Relaxed structures from a DFT study of the aqueous equilibrium [MoOCl(OH)3(H2O)]⁻ ⇌ [MoO2Cl(OH)2]²⁻ + H2O + H⁺

They can include metastable forms and fragments. Learned potentials proposed many of the starting structures.

A dissolved species (1 Cl, 2 H, 1 Mo and 4 O atoms, charge -2, doublet), relaxed in B3LYP-D4 in a continuum of water:
8
pbc="F F F"
Mo -0.015 -0.247 0.229
Cl -0.346 1.143 2.417
O 0.243 -0.893 -1.659
O -1.553 -1.061 0.502
O 1.499 -0.895 0.857
O -0.011 1.555 -0.636
H 0.313 -1.856 -1.737
H -0.129 2.255 0.027

A dissolved species (1 Cl, 2 H, 1 Mo and 4 O atoms, charge -2, doublet), relaxed in B3LYP-D4 in a continuum of water:
8
pbc="F F F"
Mo -0.426 0.112 -0.302
Cl 0.858 -0.516 -2.487
O -1.614 -1.147 -0.635
O -0.627 1.762 -0.881
O 1.294 -0.377 0.589
O -1.079 0.476 1.569
H 1.958 -0.652 -0.064
H -0.364 0.342 2.21

A dissolved species with 12 outer waters (1 Cl, 26 H, 1 Mo and 16 O atoms, charge -2, doublet), relaxed in B3LYP-D4 in a continuum of water:
44
pbc="F F F"
Mo -0.902 -0.724 0.07
Cl 0.006 -0.677 -2.4
O -1.99 -1.993 -0.43
O -1.285 1.005 -0.063
O 0.944 -1.194 0.65
O -1.379 -0.78 2.026
H 1.674 -1.053 0.009
H -0.839 -1.431 2.515
O -3.163 1.86 -3.814
H -3.484 2.598 -4.352
H -2.549 2.275 -3.158
O 1.1 2.33 -2.97
H 1.683 2.426 -2.182
H 0.831 1.39 -2.938
O -1.45 2.929 -1.953
H -1.441 2.229 -1.251
H -0.554 2.855 -2.352
O 1.324 -3.602 -2.072
H 0.948 -2.72 -2.275
H 1.376 -4.05 -2.93
O 2.592 2.361 -0.636
H 1.905 2.5 0.071
H 3.297 3.001 -0.457
O 2.996 -0.364 -1.121
H 2.361 -0.48 -1.85
H 2.934 0.596 -0.911
O 0.623 -2.85 2.792
H 0.907 -2.348 1.991
H 1.197 -2.525 3.501
O -1.568 1.593 3.359
H -0.97 2.189 2.881
H -1.477 0.732 2.877
O -0.767 -4.534 -0.403
H -1.263 -3.688 -0.353
H -0.006 -4.307 -0.978
O 0.641 2.527 1.243
H 1.059 1.852 1.829
H -0.067 2.025 0.772
O 1.795 0.45 2.667
H 2.761 0.471 2.607
H 1.51 -0.19 1.965
O -4.03 -1.116 2.466
H -4.227 -0.57 3.24
H -3.055 -0.997 2.32

A dissolved species with 12 outer waters (1 Cl, 26 H, 1 Mo and 16 O atoms, charge -2, doublet), relaxed in B3LYP-D4 in a continuum of water:
44
pbc="F F F"
Mo 0.116 -1.089 -1.482
Cl 0.741 -1.962 -3.818
O -0.797 -2.563 -1.163
O -0.57 0.367 -2.214
O 2.038 -1.076 -1.025
O -0.198 -0.334 0.383
H 2.673 -1.396 -1.699
H 0.123 -0.927 1.1
O -3.225 -2.315 0.219
H -2.394 -2.441 -0.29
H -3.174 -1.379 0.505
O -3.057 1.444 -1.74
H -2.817 2.371 -1.512
H -2.194 1.035 -1.991
O -1.918 2.923 1.72
H -2.321 3.212 2.552
H -2.296 2.027 1.524
O 0.686 2.081 1.037
H 0.385 1.159 0.783
H -0.117 2.488 1.426
O 3.178 -1.079 1.425
H 3.138 -0.157 1.769
H 2.786 -1.034 0.514
O 0.413 2.882 -1.615
H 0.638 2.702 -0.673
H 0.091 2.002 -1.926
O 0.78 -2.05 2.404
H 0.583 -2.877 1.909
H 1.696 -1.796 2.136
O 2.944 1.536 2.433
H 2.09 1.795 1.998
H 2.739 1.485 3.378
O -2.701 0.453 0.84
H -1.758 0.145 0.707
H -2.955 0.783 -0.055
O 3.794 -2.047 -3.092
H 4.081 -2.948 -2.88
H 2.931 -2.163 -3.545
O 0.093 -4.238 0.803
H -0.685 -4.695 1.157
H -0.255 -3.675 0.067
O -2.067 3.951 -0.908
H -1.17 3.67 -1.211
H -2.068 3.729 0.048
